Relaxed crystal structures

CuS (R-3m), relaxed in r2SCAN:
{"group": "R-3m", "cell": {"a": 3.779, "c": 16.963}, "sites": [["Cu", "6c", 0, 0, 0.2238], ["S", "6c", 0, 0, 0.0816]]}

Cu31S16 (P1), relaxed in r2SCAN:
{"group": "P1", "cell": {"a": 8.037, "b": 8.111, "c": 10.661, "alpha": 89.72, "beta": 89.56, "gamma": 89.98}, "sites": [["Cu", "1a", 0.67, 0, 0.165], ["Cu", "1a", 0.1763, 0.5041, 0.1716], ["Cu", "1a", 0.6727, 0.4987, 0.1657], ["Cu", "1a", 0.2582, 0.077, 0.6666], ["Cu", "1a", 0.7579, 0.0769, 0.6657], ["Cu", "1a", 0.2589, 0.5766, 0.6672], ["Cu", "1a", 0.7607, 0.5787, 0.6665], ["Cu", "1a", 0.2542, 0.4894, 0.9164], ["Cu", "1a", 0.7569, 0.488, 0.9186], ["Cu", "1a", 0.2519, 0.9904, 0.9154], ["Cu", "1a", 0.7554, 0.9929, 0.9189], ["Cu", "1a", 0.1801, 0.0836, 0.4118], ["Cu", "1a", 0.677, 0.0831, 0.416], ["Cu", "1a", 0.1817, 0.5854, 0.4099], ["Cu", "1a", 0.6789, 0.5853, 0.4163], ["Cu", "1a", 0.0105, 0.2486, 0.5795], ["Cu", "1a", 0.5093, 0.2486, 0.5813], ["Cu", "1a", 0.0122, 0.7481, 0.5792], ["Cu", "1a", 0.5108, 0.7494, 0.5826], ["Cu", "1a", 0.4179, 0.3198, 0.0805], ["Cu", "1a", 0.9321, 0.322, 0.084], ["Cu", "1a", 0.4161, 0.822, 0.0824], ["Cu", "1a", 0.9291, 0.8269, 0.0831], ["Cu", "1a", -0.0752, 0.235, 0.8336], ["Cu", "1a", 0.4269, 0.2413, 0.8305], ["Cu", "1a", -0.075, 0.7416, 0.8339], ["Cu", "1a", 0.4246, 0.742, 0.8334], ["Cu", "1a", 0.004, 0.3335, 0.3303], ["Cu", "1a", 0.5, 0.3374, 0.3309], ["Cu", "1a", -0.0009, 0.8422, 0.3276], ["Cu", "1a", 0.4954, 0.8345, 0.3278], ["S", "1a", 0.0021, 0.071, -0.0006], ["S", "1a", 0.4965, 0.0681, -0.0014], ["S", "1a", 0.0017, 0.5715, 0.0004], ["S", "1a", 0.5002, 0.5688, -0.0009], ["S", "1a", -0.0676, 0.002, 0.4988], ["S", "1a", 0.431, 0.0012, 0.5002], ["S", "1a", -0.0667, 0.5028, 0.4987], ["S", "1a", 0.4326, 0.5036, 0.5015], ["S", "1a", 0.2511, 0.2546, 0.249], ["S", "1a", 0.7495, 0.2526, 0.2495], ["S", "1a", 0.24, 0.7635, 0.2458], ["S", "1a", 0.7479, 0.7534, 0.2481], ["S", "1a", 0.1786, 0.3228, 0.7487], ["S", "1a", 0.6819, 0.3245, 0.7482], ["S", "1a", 0.1787, 0.8224, 0.7484], ["S", "1a", 0.6797, 0.8238, 0.7505]]}

Cu3S2 (R-3m), relaxed in PBEsol:
{"group": "R-3m", "cell": {"a": 3.735, "c": 22.85}, "sites": [["Cu", "3a", 0, 0, 0], ["Cu", "6c", 0, 0, 0.2556], ["S", "6c", 0, 0, 0.0937]]}

Cu4S3 (P-3m1), relaxed in r2SCAN:
{"group": "P-3m1", "cell": {"a": 3.749, "c": 9.312}, "sites": [["S", "1a", 0, 0, 0], ["Cu", "2d", "1/3", "2/3", 0.095], ["S", "2d", "1/3", "2/3", 0.3356], ["Cu", "2d", "1/3", "2/3", 0.5999]]}

Cu3S2 (R3m), relaxed in PBEsol:
{"group": "R3m", "cell": {"a": 3.757, "c": 18.594}, "sites": [["S", "3a", 0, 0, 0], ["Cu", "3a", 0, 0, 0.3784], ["S", "3a", 0, 0, 0.4978], ["Cu", "3a", 0, 0, 0.6215], ["Cu", "3a", 0, 0, 0.8653]]}

Cu3S2 (R-3m), relaxed in PBEsol:
{"group": "R-3m", "cell": {"a": 3.766, "c": 36.916}, "sites": [["S", "6c", 0, 0, 0.374], ["S", "6c", 0, 0, 0.1226], ["Cu", "6c", 0, 0, 0.3083], ["Cu", "6c", 0, 0, 0.4342], ["Cu", "6c", 0, 0, 0.1859]]}

Cu3S2 (R-3m), relaxed in r2SCAN:
{"group": "R-3m", "cell": {"a": 3.797, "c": 37.437}, "sites": [["S", "6c", 0, 0, 0.3737], ["S", "6c", 0, 0, 0.123], ["Cu", "6c", 0, 0, 0.3075], ["Cu", "6c", 0, 0, 0.4332], ["Cu", "6c", 0, 0, 0.1858]]}

Cu3S2 (R-3m), relaxed in r2SCAN:
{"group": "R-3m", "cell": {"a": 3.784, "c": 37.837}, "sites": [["S", "6c", 0, 0, 0.3739], ["S", "6c", 0, 0, 0.21], ["Cu", "6c", 0, 0, 0.3086], ["Cu", "6c", 0, 0, 0.433], ["Cu", "6c", 0, 0, 0.1476]]}

Cu3S2 (R32), relaxed in r2SCAN:
{"group": "R32", "cell": {"a": 5.935, "c": 7.431}, "sites": [["Cu", "9e", 0.2585, 0, 0.5], ["S", "6c", 0, 0, 0.2499]]}

Cu3S2 (Ia-3), relaxed in r2SCAN:
{"group": "Ia-3", "cell": {"a": 10.772}, "sites": [["Cu", "48e", 0.385, 0.1294, 0.3689], ["S", "8b", 0.25, 0.25, 0.25], ["S", "24d", 1.0004, 0, 0.25]]}
